Relaxed crystal structures

Mn15Ni16Ru (Fm-3m), relaxed in r2SCAN:
{"group": "Fm-3m", "cell": {"a": 11.664}, "sites": [["Mn", "4a", 0, 0, 0], ["Mn", "8c", 0.25, 0.25, 0.25], ["Mn", "24d", 0, 0.25, 0.25], ["Mn", "24e", 0.2532, 0, 0], ["Ni", "32f", 0.1246, 0.1246, 0.1246], ["Ni", "32f", 0.3732, 0.3732, 0.3732], ["Ru", "4b", 0.5, 0.5, 0.5]]}

Mn15Ni16Ag (Fm-3m), relaxed in r2SCAN:
{"group": "Fm-3m", "cell": {"a": 11.692}, "sites": [["Mn", "4a", 0, 0, 0], ["Mn", "8c", 0.25, 0.25, 0.25], ["Mn", "24d", 0, 0.25, 0.25], ["Mn", "24e", 0.2521, 0, 0], ["Ni", "32f", 0.1246, 0.1246, 0.1246], ["Ni", "32f", 0.3714, 0.3714, 0.3714], ["Ag", "4b", 0.5, 0.5, 0.5]]}

Mn15Ni16Zn (Fm-3m), relaxed in r2SCAN:
{"group": "Fm-3m", "cell": {"a": 11.658}, "sites": [["Mn", "4a", 0, 0, 0], ["Mn", "8c", 0.25, 0.25, 0.25], ["Mn", "24d", 0, 0.25, 0.25], ["Mn", "24e", 0.2517, 0, 0], ["Ni", "32f", 0.1247, 0.1247, 0.1247], ["Ni", "32f", 0.3744, 0.3744, 0.3744], ["Zn", "4b", 0.5, 0.5, 0.5]]}

TiMn15Ni16 (Fm-3m), relaxed in r2SCAN:
{"group": "Fm-3m", "cell": {"a": 11.702}, "sites": [["Ti", "4a", 0, 0, 0], ["Mn", "4b", 0.5, 0.5, 0.5], ["Mn", "8c", 0.25, 0.25, 0.25], ["Mn", "24d", 0, 0.25, 0.25], ["Mn", "24e", 0.2512, 0, 0], ["Ni", "32f", 0.125, 0.125, 0.125], ["Ni", "32f", 0.375, 0.375, 0.375]]}

Mn15Ni16Pd (Fm-3m), relaxed in r2SCAN:
{"group": "Fm-3m", "cell": {"a": 11.667}, "sites": [["Mn", "4a", 0, 0, 0], ["Mn", "8c", 0.25, 0.25, 0.25], ["Mn", "24d", 0, 0.25, 0.25], ["Mn", "24e", 0.2542, 0, 0], ["Ni", "32f", 0.1244, 0.1244, 0.1244], ["Ni", "32f", 0.3716, 0.3716, 0.3716], ["Pd", "4b", 0.5, 0.5, 0.5]]}

Mn15Ni16Sn (Fm-3m), relaxed in r2SCAN:
{"group": "Fm-3m", "cell": {"a": 11.738}, "sites": [["Mn", "4a", 0, 0, 0], ["Mn", "8c", 0.25, 0.25, 0.25], ["Mn", "24d", 0, 0.25, 0.25], ["Mn", "24e", 0.2483, 0, 0], ["Ni", "32f", 0.125, 0.125, 0.125], ["Ni", "32f", 0.3723, 0.3723, 0.3723], ["Sn", "4b", 0.5, 0.5, 0.5]]}

YMn15Ni16 (Fm-3m), relaxed in r2SCAN:
{"group": "Fm-3m", "cell": {"a": 11.81}, "sites": [["Y", "4a", 0, 0, 0], ["Mn", "4b", 0.5, 0.5, 0.5], ["Mn", "8c", 0.25, 0.25, 0.25], ["Mn", "24d", 0, 0.25, 0.25], ["Mn", "24e", 0.2544, 0, 0], ["Ni", "32f", 0.1302, 0.1302, 0.1302], ["Ni", "32f", 0.3749, 0.3749, 0.3749]]}

Mn15Ni16Bi (Fm-3m), relaxed in r2SCAN:
{"group": "Fm-3m", "cell": {"a": 11.779}, "sites": [["Mn", "4a", 0, 0, 0], ["Mn", "8c", 0.25, 0.25, 0.25], ["Mn", "24d", 0, 0.25, 0.25], ["Mn", "24e", 0.2461, 0, 0], ["Ni", "32f", 0.1251, 0.1251, 0.1251], ["Ni", "32f", 0.3705, 0.3705, 0.3705], ["Bi", "4b", 0.5, 0.5, 0.5]]}
